Relaxed structures from a DFT study of interstitial Cu at the perfect 60° dislocation in Si (Fd-3m)

They can include metastable forms and reference structures, such as a clean host or a free molecule. Learned potentials proposed many of the starting structures, and made any amorphous part.

The defect in the dipole's cell (CuSi576, charge -1), relaxed in r2SCAN:
577
Lattice="18.2425 -18.9558 -1.0481 21.6862 18.9558 0.6063 0 0 15.3992" pbc="T T T"
Si 23.87 -0.393 -0.161
Si 17.625 -2.762 -0.055
Si 26.027 0.454 -0.133
Si 19.828 -16.2 0.008
Si 22.112 -15.401 0.023
Si 15.477 -3.6 0.01
Si 22.108 -3.555 -0.022
Si 24.316 -2.737 0.002
Si 15.473 -15.434 0.058
Si 15.636 -13.083 0.13
Si 22.277 -13.032 0.073
Si 17.842 -12.252 0.087
Si 24.55 -12.267 0.115
Si 17.891 -9.892 0.107
Si 24.596 -9.872 0.114
Si 20.101 -9.085 0.085
Si 13.498 -6.841 0.145
Si 20.05 -6.721 0.056
Si 26.842 -6.641 0.134
Si 15.639 -5.954 0.089
Si 22.26 -5.922 0.057
Si 11.3 -3.183 0.143
Si 13.536 -9.16 0.173
Si 26.851 -9.067 0.175
Si 29.09 -5.734 0.203
Si 29.082 -3.274 0.164
Si 11.338 -9.899 0.337
Si 10.895 -0.935 0.332
Si 31.52 -2.605 0.365
Si 9.128 -6.15 0.478
Si 38.811 -0.426 0.516
Si 32.176 -0.283 0.452
Si 34.48 0.403 0.51
Si 6.914 -6.794 0.597
Si 9.146 -3.863 0.585
Si 34.937 2.733 0.714
Si 4.994 -2.748 0.753
Si 30.793 3.804 0.895
Si 33.019 6.749 0.875
Si 5.44 -0.412 0.967
Si 7.714 0.31 1.038
Si 1.157 0.412 0.974
Si 30.806 6.094 0.998
Si 8.403 2.621 1.135
Si 28.6 9.855 1.129
Si 28.68 2.994 1.283
Si 10.844 3.293 1.345
Si 10.843 5.748 1.301
Si 26.468 6.753 1.271
Si 13.087 9.069 1.322
Si 26.413 9.085 1.272
Si 24.306 13.064 1.342
Si 17.677 5.914 1.435
Si 24.305 5.924 1.384
Si 13.095 6.641 1.365
Si 19.89 6.709 1.429
Si 19.838 9.073 1.4
Si 15.343 9.87 1.378
Si 22.05 9.876 1.371
Si 22.098 12.235 1.393
Si 15.389 12.266 1.378
Si 17.665 13.025 1.415
Si 24.461 15.416 1.415
Si 29.119 0.737 1.491
Si 15.623 2.727 1.499
Si 22.314 2.743 1.537
Si 17.831 3.548 1.517
Si 24.467 3.573 1.471
Si 17.833 15.393 1.466
Si 20.121 16.189 1.476
Si 13.974 -0.458 1.68
Si 20.537 -0.413 1.733
Si 16.112 0.389 1.67
Si 22.714 0.4 1.738
Si 18.757 -15.402 1.943
Si 18.755 -3.568 1.887
Si 14.376 -2.81 1.93
Si 20.938 -2.761 1.879
Si 27.148 -0.313 1.883
Si 16.518 -16.238 1.962
Si 18.929 -13.041 2.001
Si 21.168 -12.24 1.998
Si 21.218 -9.872 2.01
Si 16.797 -9.098 2.037
Si 23.455 -9.083 2.029
Si 16.738 -6.745 2.014
Si 23.415 -6.705 1.995
Si 18.921 -5.928 1.973
Si 25.647 -5.889 2.036
Si 12.365 -3.912 2.047
Si 25.533 -3.509 1.963
Si 27.765 -2.62 2.04
Si 14.582 -12.263 2.066
Si 14.614 -9.927 2.094
Si 27.976 -9.915 2.118
Si 30.228 -6.607 2.146
Si 12.435 -6.195 2.122
Si 10.236 -9.173 2.299
Si 32.519 -5.867 2.25
Si 32.638 -3.479 2.286
Si 10.23 -6.871 2.363
Si 34.989 -2.755 2.351
Si 35.499 -0.423 2.43
Si 31.262 0.68 2.401
Si 5.867 -5.969 2.544
Si 8.127 -2.955 2.545
Si 37.772 0.38 2.451
Si 5.941 -3.642 2.644
Si 33.975 3.613 2.672
Si 10.848 -0.901 2.776
Si 31.777 2.937 2.771
Si 34.065 5.941 2.772
Si 2.199 -0.398 2.898
Si 4.486 0.406 2.937
Si 8.57 -0.673 2.958
Si 4.958 2.744 2.995
Si 29.713 6.815 2.964
Si 29.697 9.119 3.027
Si 7.303 3.467 3.062
Si 7.423 5.86 3.097
Si 27.55 6.015 3.204
Si 9.711 6.604 3.203
Si 11.964 9.913 3.229
Si 25.322 9.907 3.194
Si 25.351 12.24 3.242
Si 12.15 2.626 3.325
Si 27.658 3.687 3.28
Si 14.286 5.881 3.31
Si 16.52 6.696 3.346
Si 23.197 6.724 3.306
Si 16.482 9.076 3.311
Si 23.141 9.077 3.285
Si 18.721 9.862 3.324
Si 18.774 12.23 3.336
Si 21.015 13.029 3.328
Si 25.56 2.782 3.417
Si 14.395 3.498 3.387
Si 21.177 3.556 3.441
Si 21.011 5.915 3.356
Si 21.193 15.39 3.389
Si 23.437 16.222 3.367
Si 12.687 0.306 3.506
Si 18.993 2.749 3.463
Si 17.221 -0.422 3.637
Si 19.384 0.402 3.63
Si 23.866 -0.401 3.717
Si 22.102 -3.558 3.828
Si 17.634 -2.766 3.802
Si 26.015 0.463 3.753
Si 19.825 -16.198 3.858
Si 15.479 -15.433 3.904
Si 22.107 -15.394 3.871
Si 22.274 -13.028 3.922
Si 17.844 -12.253 3.936
Si 20.1 -9.086 3.933
Si 20.047 -6.722 3.903
Si 15.641 -5.957 3.944
Si 22.259 -5.925 3.906
Si 15.489 -3.602 3.856
Si 11.223 -3.002 3.856
Si 24.313 -2.743 3.855
Si 15.636 -13.079 3.972
Si 24.548 -12.264 3.962
Si 17.89 -9.893 3.956
Si 24.594 -9.871 3.963
Si 26.85 -9.07 4.025
Si 13.513 -6.875 4.049
Si 26.84 -6.646 3.983
Si 29.094 -5.756 4.049
Si 29.081 -3.308 4.007
Si 13.545 -9.185 4.052
Si 11.34 -9.909 4.193
Si 31.523 -2.643 4.212
Si 9.138 -6.101 4.315
Si 32.155 -0.327 4.288
Si 6.924 -6.761 4.438
Si 9.138 -3.802 4.41
Si 38.81 -0.429 4.365
Si 34.464 0.4 4.358
Si 5.019 -2.749 4.617
Si 34.942 2.734 4.564
Si 33.018 6.739 4.731
Si 1.139 0.415 4.816
Si 30.808 3.785 4.762
Si 5.543 -0.424 4.857
Si 30.802 6.082 4.852
Si 7.886 0.289 4.975
Si 8.437 2.627 4.995
Si 28.601 9.886 4.973
Si 26.428 6.845 5.093
Si 26.397 9.157 5.106
Si 10.86 3.301 5.204
Si 10.85 5.753 5.156
Si 24.295 5.942 5.231
Si 13.099 6.643 5.216
Si 13.089 9.069 5.173
Si 19.837 9.073 5.248
Si 15.346 9.867 5.229
Si 22.051 9.877 5.218
Si 22.1 12.237 5.242
Si 15.392 12.26 5.23
Si 24.312 13.059 5.191
Si 15.609 2.728 5.345
Si 28.715 2.968 5.251
Si 24.447 3.588 5.321
Si 17.673 5.912 5.284
Si 19.887 6.708 5.277
Si 17.668 13.02 5.265
Si 17.837 15.386 5.315
Si 24.478 15.414 5.272
Si 20.121 16.185 5.324
Si 22.298 2.754 5.382
Si 17.824 3.544 5.365
Si 13.841 -0.502 5.501
Si 16.005 0.379 5.502
Si 20.527 -0.414 5.578
Si 22.683 0.409 5.578
Si 18.758 -3.571 5.742
Si 20.939 -2.76 5.731
Si 27.227 -0.321 5.703
Si 16.521 -16.233 5.814
Si 18.76 -15.403 5.796
Si 23.416 -6.703 5.846
Si 18.928 -5.93 5.824
Si 12.293 -3.74 5.811
Si 25.537 -3.504 5.813
Si 14.378 -2.811 5.767
Si 18.93 -13.042 5.853
Si 14.596 -12.278 5.921
Si 21.169 -12.24 5.851
Si 21.219 -9.871 5.861
Si 16.802 -9.097 5.889
Si 23.457 -9.082 5.88
Si 16.746 -6.742 5.866
Si 12.388 -6.065 5.938
Si 25.65 -5.886 5.888
Si 27.784 -2.634 5.882
Si 14.631 -9.952 5.954
Si 27.976 -9.911 5.97
Si 30.23 -6.607 6.001
Si 10.242 -9.147 6.14
Si 32.522 -5.871 6.103
Si 32.646 -3.484 6.143
Si 10.223 -6.845 6.203
Si 34.995 -2.758 6.199
Si 31.376 0.652 6.25
Si 35.501 -0.425 6.276
Si 37.778 0.383 6.299
Si 5.883 -5.957 6.399
Si 8.19 -2.951 6.419
Si 29.086 0.89 6.375
Si 5.986 -3.628 6.509
Si 34.005 3.62 6.531
Si 31.817 2.938 6.627
Si 34.076 5.947 6.625
Si 2.178 -0.399 6.725
Si 4.445 0.415 6.745
Si 4.955 2.748 6.836
Si 29.709 6.849 6.802
Si 8.774 -0.727 6.916
Si 7.302 3.481 6.902
Si 7.421 5.869 6.942
Si 29.702 9.148 6.867
Si 27.502 6.171 7.02
Si 27.576 3.887 7.057
Si 9.71 6.61 7.052
Si 23.141 9.087 7.136
Si 11.965 9.913 7.081
Si 25.321 9.923 7.056
Si 25.361 12.255 7.099
Si 12.154 2.596 7.185
Si 25.56 2.797 7.245
Si 14.394 3.488 7.242
Si 14.284 5.875 7.163
Si 21.009 5.919 7.208
Si 16.519 6.692 7.198
Si 23.194 6.734 7.157
Si 16.481 9.073 7.163
Si 18.721 9.859 7.175
Si 18.772 12.227 7.188
Si 21.013 13.025 7.178
Si 21.187 15.386 7.237
Si 23.426 16.217 7.21
Si 18.988 2.751 7.312
Si 21.172 3.56 7.293
Si 12.755 0.282 7.431
Si 17.204 -0.419 7.455
Si 23.823 -0.393 7.533
Si 19.373 0.402 7.465
Si 25.966 0.452 7.535
Si 17.623 -2.76 7.646
Si 19.832 -16.202 7.71
Si 22.115 -15.401 7.724
Si 15.476 -3.597 7.711
Si 22.107 -3.554 7.677
Si 24.315 -2.731 7.702
Si 15.489 -15.433 7.763
Si 15.641 -13.082 7.832
Si 22.278 -13.032 7.773
Si 17.846 -12.25 7.788
Si 24.551 -12.266 7.816
Si 17.892 -9.89 7.807
Si 24.597 -9.871 7.815
Si 20.103 -9.083 7.785
Si 13.501 -6.834 7.844
Si 20.05 -6.72 7.756
Si 26.845 -6.639 7.835
Si 15.641 -5.95 7.789
Si 22.261 -5.92 7.758
Si 11.302 -3.178 7.843
Si 13.542 -9.152 7.872
Si 26.852 -9.066 7.876
Si 29.098 -5.744 7.902
Si 29.097 -3.288 7.864
Si 11.344 -9.882 8.037
Si 10.896 -0.93 8.033
Si 31.546 -2.62 8.063
Si 9.13 -6.141 8.178
Si 38.821 -0.428 8.218
Si 32.228 -0.31 8.176
Si 34.511 0.394 8.226
Si 6.914 -6.78 8.296
Si 9.146 -3.856 8.285
Si 34.958 2.73 8.422
Si 4.994 -2.749 8.454
Si 30.806 3.846 8.581
Si 33.029 6.769 8.573
Si 5.439 -0.413 8.667
Si 7.714 0.309 8.738
Si 1.165 0.408 8.674
Si 30.813 6.131 8.687
Si 29.053 0.926 8.819
Si 8.403 2.62 8.835
Si 28.596 9.872 8.827
Si 28.639 3.179 8.96
Si 10.844 3.293 9.046
Si 10.844 5.748 9.001
Si 26.418 6.854 8.976
Si 13.089 9.067 9.025
Si 26.389 9.161 8.975
Si 24.307 13.06 9.045
Si 17.677 5.917 9.136
Si 24.289 5.943 9.08
Si 13.096 6.64 9.066
Si 19.89 6.711 9.13
Si 19.838 9.075 9.101
Si 15.346 9.866 9.082
Si 22.051 9.878 9.072
Si 22.098 12.237 9.093
Si 15.392 12.261 9.085
Si 17.669 13.021 9.118
Si 24.462 15.413 9.117
Si 15.622 2.729 9.2
Si 22.299 2.754 9.231
Si 17.83 3.551 9.218
Si 24.447 3.59 9.159
Si 17.839 15.388 9.17
Si 20.126 16.186 9.177
Si 13.973 -0.456 9.383
Si 20.523 -0.41 9.43
Si 16.11 0.391 9.375
Si 22.693 0.412 9.433
Si 27.199 -0.265 9.492
Si 18.763 -15.399 9.645
Si 18.755 -3.566 9.587
Si 14.377 -2.806 9.631
Si 20.938 -2.756 9.579
Si 16.527 -16.237 9.669
Si 18.933 -13.038 9.702
Si 21.171 -12.235 9.699
Si 21.223 -9.867 9.71
Si 16.796 -9.098 9.737
Si 23.46 -9.073 9.729
Si 16.738 -6.745 9.714
Si 23.424 -6.692 9.694
Si 18.922 -5.927 9.672
Si 25.658 -5.869 9.736
Si 12.366 -3.907 9.748
Si 25.552 -3.48 9.66
Si 27.794 -2.582 9.729
Si 14.578 -12.265 9.764
Si 14.613 -9.928 9.793
Si 27.977 -9.914 9.819
Si 12.438 -6.189 9.822
Si 30.228 -6.604 9.854
Si 10.241 -9.159 9.998
Si 32.52 -5.865 9.957
Si 32.64 -3.474 10.001
Si 31.145 0.699 10.011
Si 10.233 -6.86 10.063
Si 34.993 -2.755 10.052
Si 35.519 -0.427 10.142
Si 5.867 -5.968 10.248
Si 8.127 -2.954 10.247
Si 37.785 0.38 10.153
Si 5.941 -3.641 10.347
Si 31.759 2.933 10.448
Si 33.964 3.604 10.361
Si 10.846 -0.9 10.478
Si 34.06 5.936 10.466
Si 2.202 -0.401 10.601
Si 4.487 0.404 10.638
Si 8.569 -0.672 10.659
Si 4.959 2.743 10.696
Si 29.717 6.844 10.655
Si 29.701 9.141 10.723
Si 7.304 3.467 10.763
Si 7.424 5.859 10.797
Si 27.61 3.833 10.932
Si 27.525 6.127 10.876
Si 9.711 6.605 10.903
Si 11.964 9.915 10.931
Si 25.317 9.919 10.923
Si 12.15 2.627 11.027
Si 14.287 5.881 11.012
Si 16.522 6.695 11.049
Si 23.195 6.727 11.013
Si 16.483 9.075 11.016
Si 23.139 9.081 10.99
Si 18.723 9.861 11.027
Si 18.775 12.229 11.04
Si 25.349 12.248 10.958
Si 21.017 13.028 11.031
Si 25.558 2.824 11.096
Si 14.396 3.498 11.089
Si 21.177 3.559 11.146
Si 21.01 5.917 11.061
Si 21.194 15.388 11.092
Si 23.439 16.217 11.071
Si 12.686 0.306 11.209
Si 18.994 2.751 11.165
Si 17.225 -0.421 11.34
Si 19.389 0.404 11.336
Si 23.894 -0.375 11.379
Si 26.048 0.507 11.388
Si 22.113 -3.545 11.525
Si 17.636 -2.765 11.502
Si 19.827 -16.197 11.56
Si 15.471 -15.429 11.602
Si 22.109 -15.393 11.572
Si 22.276 -13.027 11.622
Si 17.843 -12.25 11.635
Si 20.103 -9.081 11.633
Si 20.053 -6.716 11.602
Si 15.641 -5.956 11.644
Si 22.265 -5.915 11.605
Si 15.49 -3.601 11.556
Si 11.222 -3.002 11.558
Si 24.326 -2.722 11.552
Si 15.634 -13.077 11.671
Si 24.548 -12.262 11.662
Si 17.892 -9.89 11.655
Si 24.596 -9.868 11.662
Si 26.851 -9.065 11.723
Si 13.514 -6.874 11.749
Si 26.843 -6.639 11.683
Si 29.085 -3.279 11.709
Si 13.545 -9.184 11.751
Si 29.09 -5.736 11.75
Si 11.34 -9.908 11.889
Si 31.51 -2.603 11.907
Si 32.105 -0.265 11.944
Si 9.138 -6.102 12.018
Si 34.445 0.41 12.04
Si 6.925 -6.764 12.142
Si 9.137 -3.802 12.111
Si 38.813 -0.43 12.069
Si 5.019 -2.75 12.32
Si 34.933 2.735 12.258
Si 29.184 0.659 12.373
Si 30.79 3.802 12.427
Si 33.017 6.741 12.424
Si 1.141 0.417 12.517
Si 30.802 6.092 12.541
Si 5.543 -0.425 12.56
Si 7.886 0.289 12.677
Si 8.437 2.626 12.696
Si 28.695 2.93 12.748
Si 28.604 9.882 12.679
Si 26.442 6.827 12.83
Si 26.404 9.143 12.828
Si 10.859 3.302 12.904
Si 10.85 5.753 12.856
Si 24.301 5.94 12.934
Si 13.099 6.644 12.917
Si 13.089 9.071 12.875
Si 15.345 9.869 12.932
Si 22.052 9.875 12.925
Si 22.101 12.236 12.947
Si 15.39 12.264 12.935
Si 24.312 13.058 12.906
Si 15.612 2.727 13.047
Si 24.455 3.588 13.024
Si 17.675 5.91 12.987
Si 19.889 6.706 12.983
Si 19.838 9.071 12.953
Si 17.667 13.021 12.967
Si 17.835 15.387 13.019
Si 24.478 15.413 12.98
Si 20.119 16.186 13.025
Si 22.307 2.753 13.083
Si 17.827 3.542 13.069
Si 13.842 -0.504 13.202
Si 16.008 0.377 13.204
Si 20.559 -0.409 13.275
Si 22.726 0.412 13.275
Si 18.763 -3.569 13.44
Si 20.945 -2.758 13.43
Si 27.221 -0.295 13.369
Si 16.511 -16.233 13.511
Si 18.753 -15.403 13.494
Si 21.167 -12.24 13.549
Si 23.417 -6.701 13.544
Si 18.93 -5.929 13.523
Si 12.292 -3.745 13.511
Si 25.541 -3.501 13.512
Si 14.377 -2.814 13.467
Si 18.928 -13.042 13.552
Si 14.587 -12.282 13.619
Si 21.218 -9.871 13.56
Si 16.799 -9.098 13.588
Si 23.456 -9.081 13.579
Si 16.747 -6.743 13.565
Si 12.385 -6.071 13.638
Si 25.649 -5.884 13.586
Si 27.774 -2.611 13.582
Si 14.628 -9.956 13.653
Si 27.977 -9.908 13.668
Si 30.226 -6.596 13.701
Si 10.238 -9.161 13.84
Si 32.516 -5.851 13.8
Si 32.632 -3.456 13.84
Si 10.22 -6.856 13.903
Si 34.987 -2.746 13.897
Si 31.255 0.689 13.923
Si 35.484 -0.414 13.964
Si 37.766 0.382 13.995
Si 5.885 -5.962 14.103
Si 8.189 -2.953 14.12
Si 5.986 -3.632 14.211
Si 33.969 3.61 14.218
Si 31.767 2.943 14.311
Si 34.065 5.936 14.32
Si 2.176 -0.395 14.428
Si 4.445 0.417 14.446
Si 4.956 2.749 14.536
Si 29.715 6.822 14.504
Si 8.774 -0.729 14.616
Si 7.303 3.482 14.602
Si 7.422 5.87 14.641
Si 29.699 9.125 14.57
Cu 29.093 0.465 14.657
Si 27.655 3.698 14.728
Si 27.55 6.021 14.706
Si 9.71 6.612 14.751
Si 23.146 9.079 14.841
Si 11.964 9.921 14.78
Si 25.332 9.903 14.776
Si 25.366 12.241 14.81
Si 12.153 2.595 14.885
Si 14.393 3.487 14.942
Si 14.283 5.874 14.863
Si 21.017 5.914 14.911
Si 16.518 6.691 14.898
Si 23.203 6.726 14.864
Si 16.48 9.072 14.863
Si 18.719 9.859 14.876
Si 18.771 12.227 14.888
Si 21.011 13.026 14.879
Si 21.185 15.386 14.938
Si 23.423 16.222 14.912
Si 18.997 2.748 15.014
Si 25.568 2.778 14.95
Si 21.183 3.553 14.998
Si 12.753 0.279 15.13
Si 17.217 -0.419 15.152
Si 19.392 0.4 15.163
